Relaxed surfaces of InAsTeCs2 (Ima2)

Miller indices refer to the conventional cell with roughly a = 7.2 Å, b = 15.1 Å, c = 7.8 Å. A slab's termination, or an adsorbate's site, needn't be the most stable one. Unless it was free, the lattice is the bulk crystal's, which may come from another functional.

A (010) slab (4 As, 8 Cs, 4 In and 4 Te atoms), relaxed in r2SCAN+rVV10:
20
Lattice="7.1736 0 0 0 7.8725 0 0 0 28.4005" pbc="T T F"
Cs 1.793 6.357 8.141
Cs 5.38 1.348 8.293
Te 1.793 2.336 8.875
As 5.38 5.262 8.918
In 0.004 4.092 10.431
In 3.583 4.092 10.431
As 1.793 5.301 11.912
Te 5.38 2.383 12.004
Cs 5.38 6.509 12.594
Cs 1.793 1.256 12.677
Cs 1.793 5.193 15.724
Cs 5.38 2.573 15.806
Te 5.38 6.319 16.396
As 1.793 1.365 16.489
In 0.004 0.156 17.969
In 3.583 0.156 17.969
As 5.38 1.326 19.482
Te 1.793 6.273 19.526
Cs 5.38 5.285 20.108
Cs 1.793 2.42 20.259

A (011) slab (4 As, 8 Cs, 4 In and 4 Te atoms), relaxed in r2SCAN+rVV10 with the first 6 atoms held:
20
Lattice="7.1736 0 0 3.5868 8.5011 0 0 0 30.0515" pbc="T T F"
Cs 5.38 3.113 12.87
As 8.967 7.771 13.481
Cs 5.38 7.76 14.884
Cs 8.967 4.391 15.168
Te 5.38 4.293 16.476
Cs 5.38 0.415 17.245
Cs 1.793 0.895 8.452
Te 5.38 0.66 9.483
Cs 8.967 5.305 10.462
Te 5.38 6.429 10.854
In 3.598 0.069 11.733
In 7.162 0.069 11.733
As 1.793 1.95 12.098
Te 1.793 1.526 17.938
In 3.602 3.722 18.713
In 7.158 3.722 18.713
As 8.967 5.581 19.086
Cs 5.38 6.779 19.948
As 5.38 2.954 20.479
Cs 1.793 2.958 21.772

A (031) slab (6 As, 12 Cs, 6 In and 6 Te atoms), relaxed in r2SCAN+rVV10 with the first 14 atoms held:
30
Lattice="7.1736 0 0 3.5868 14.0079 0 0 0 31.3941" pbc="T T F"
Cs 5.38 12.953 12.425
As 8.967 7.672 13.513
Te 8.967 13.52 13.608
Cs 5.38 8.361 14.735
As 1.793 1.931 15.193
Cs 5.38 3.329 15.303
In 3.587 0.129 15.841
In 7.174 0.129 15.841
Cs 8.967 10.54 16.206
Te 5.38 11.852 16.222
Cs 1.793 5.581 16.659
As 5.38 0.301 17.748
Te 5.38 6.148 17.842
Cs 1.793 0.99 18.969
Cs 5.38 6.952 8.277
Te 1.793 6.964 9.353
Cs 8.967 10.649 10.99
As 5.38 9.373 11.06
In 3.588 7.509 11.609
In 7.173 7.509 11.609
Te 5.38 5.216 11.832
Cs 1.793 4.028 12.079
As 8.967 8.571 19.494
Cs 5.38 10.036 19.644
In 3.587 6.766 20.068
In 7.173 6.766 20.068
Cs 5.38 3.309 20.446
Te 1.793 4.438 20.491
As 5.38 6.918 21.97
Cs 8.967 7.267 23.207

A (001) slab (6 As, 12 Cs, 6 In and 6 Te atoms), relaxed in r2SCAN+rVV10 with the first 12 atoms held:
30
Lattice="7.1736 0 0 0 15.0698 0 0 0 29.4971" pbc="T T F"
Te 5.38 1.55 13.241
Te 1.793 13.519 13.241
Cs 5.38 5.361 13.435
Cs 1.793 9.709 13.435
In 0 0 14.963
In 3.587 0 14.963
As 1.793 1.515 16.133
Cs 1.793 5.292 16.062
Cs 5.38 9.778 16.062
As 5.38 13.555 16.133
Te 5.38 5.984 17.177
Te 1.793 9.085 17.177
Cs 1.793 5.295 8.502
Cs 5.38 9.775 8.502
Te 5.38 6.011 9.277
Te 1.793 9.059 9.277
In 0 7.535 11.036
In 3.587 7.535 11.036
As 1.793 6.02 12.213
As 5.38 9.05 12.213
Cs 1.793 2.277 12.329
Cs 5.38 12.793 12.329
Cs 5.38 2.13 17.422
Cs 1.793 12.939 17.422
In 0 7.535 18.894
In 3.587 7.535 18.894
As 1.793 6.078 20.135
As 5.38 8.992 20.135
Cs 5.38 5.393 21.237
Cs 1.793 9.677 21.237
